Relaxed structures: Fm-3m KF(100) on F-43m BeSe(100)

2 cells of KF(100) on 2 of BeSe(100), with [010] along [001]; the film is strained by −2.3% and −2.3% in the plane and +1.0% along its normal. The learned potential PET-MAD placed the film on the substrate, for up to three pairs of terminations. DFT then relaxed up to 6 Å on each side of the interface, with the rest of the substrate held and the rest of the film rigid, and the same atoms of each slab alone.

The interface (14 Be, 14 F, 14 K and 14 Se atoms), relaxed in r2SCAN+rVV10:
56
Lattice="3.6455 3.6455 0 -3.6455 3.6455 0 0 0 48" pbc="T T F"
Be -1.81 5.47 6.687
Se -1.821 3.479 6.762
Se 1.823 3.814 6.761
Be -3.644 3.646 8.098
Be 0.001 3.641 8.1
Se 0.007 1.82 9.407
Se -0.006 5.467 9.404
Be -1.823 1.823 10.683
Be 1.823 1.823 10.693
Se -1.823 3.646 11.967
Se 1.823 3.646 11.967
Be 0 0 13.256
Be 0 3.646 13.256
Se 0 1.823 14.544
Se 0 5.468 14.544
Be -1.823 1.823 15.833
Be 1.823 1.823 15.833
Se -1.823 3.646 17.122
Se 1.823 3.646 17.122
Be 0 0 18.405
Be 0 3.645 18.405
Se 0 1.822 19.692
Se 0 5.468 19.691
Be -1.822 1.823 20.971
Be 1.823 1.823 20.971
Se -1.918 3.646 22.298
Se 1.92 3.646 22.297
Be 0.001 3.65 23.128
F 0.002 3.654 24.685
K -1.821 1.831 25.132
K 1.828 1.833 25.132
F 0.004 0.011 25.618
F -1.817 1.833 27.962
F 1.83 1.833 27.962
K 0.007 3.655 27.966
K 0.006 0.011 28.055
F 0.009 0.01 30.654
K -1.814 1.833 30.654
K 1.832 1.833 30.654
F 0.009 3.656 30.654
K 0.009 0.01 33.32
F -1.814 1.833 33.32
F 1.832 1.833 33.32
K 0.009 3.656 33.32
F 0.009 0.01 35.985
K -1.814 1.833 35.985
K 1.832 1.833 35.985
F 0.009 3.656 35.985
K 0.018 0.018 38.652
F -1.808 1.84 38.661
F 1.838 1.84 38.661
K 0.018 3.663 38.652
F 0.009 0.01 41.299
K -1.813 1.833 41.323
K 1.832 1.833 41.323
F 0.009 3.655 41.299

The strained slab of Fm-3m KF(100) alone (14 F and 14 K atoms), relaxed in r2SCAN+rVV10:
28
Lattice="3.6455 3.6455 0 -3.6455 3.6455 0 0 0 30.24" pbc="T T F"
K -1.804 1.832 7.117
F -3.626 3.656 7.129
F 0.018 3.655 7.145
K -1.802 5.479 7.112
F -1.805 1.832 9.785
K -3.626 3.655 9.795
K 0.017 3.654 9.799
F -1.804 5.479 9.783
K -1.799 1.833 12.46
F -3.622 3.656 12.46
F 0.023 3.656 12.46
K -1.799 5.478 12.46
F -1.799 1.833 15.125
K -3.622 3.656 15.125
K 0.023 3.656 15.125
F -1.799 5.478 15.125
K -1.799 1.833 17.79
F -3.622 3.656 17.79
F 0.023 3.656 17.79
K -1.799 5.478 17.79
F -1.793 1.84 20.466
K -3.613 3.663 20.458
K 0.032 3.663 20.458
F -1.793 5.485 20.466
K -1.799 1.833 23.128
F -3.622 3.655 23.105
F 0.024 3.655 23.105
K -1.799 5.478 23.128

The interface (14 Be, 14 F, 14 K and 14 Se atoms), relaxed in r2SCAN+rVV10:
56
Lattice="3.6455 3.6455 0 -3.6455 3.6455 0 0 0 50.4" pbc="T T F"
Se -1.826 3.645 6.576
Be -3.177 3.644 8.125
Be -0.479 3.645 8.127
Se 0.001 1.821 9.281
Se -0.004 5.468 9.283
Be 1.821 1.847 10.583
Be 1.821 5.441 10.578
Se -1.822 3.642 11.85
Se 1.824 3.645 11.872
Be 0 0 13.14
Be 0 3.646 13.14
Se 0 1.823 14.429
Se 0 5.468 14.429
Be -1.823 1.823 15.718
Be 1.823 1.823 15.718
Se -1.823 3.646 17.007
Se 1.823 3.646 17.007
Be 0 0 18.296
Be 0 3.646 18.296
Se 0 1.823 19.589
Se 0 5.468 19.57
Be -1.798 5.468 20.859
Be 1.797 5.468 20.858
Se -1.823 3.645 22.164
Se 1.822 3.645 22.164
Be 0 0.459 23.334
Be -0.001 3.184 23.335
Se -0.001 1.821 24.868
F -0.003 0.03 27.849
K -1.834 1.852 27.826
K 1.827 1.853 27.827
F -0.004 3.674 27.847
K 0.001 0.029 30.484
F -1.824 1.85 30.479
F 1.824 1.851 30.479
K 0 3.672 30.484
F 0.002 0.034 33.145
K -1.821 1.857 33.145
K 1.825 1.857 33.145
F 0.002 3.679 33.145
K 0.002 0.034 35.81
F -1.821 1.857 35.81
F 1.825 1.857 35.81
K 0.002 3.679 35.81
F 0.002 0.034 38.475
K -1.821 1.857 38.475
K 1.825 1.857 38.475
F 0.002 3.679 38.475
K 0.011 0.041 41.143
K 0.011 3.687 41.143
F -1.814 1.863 41.152
F 1.831 1.863 41.152
F 0.002 0.033 43.79
K -1.82 1.856 43.813
K 1.825 1.856 43.813
F 0.002 3.679 43.79
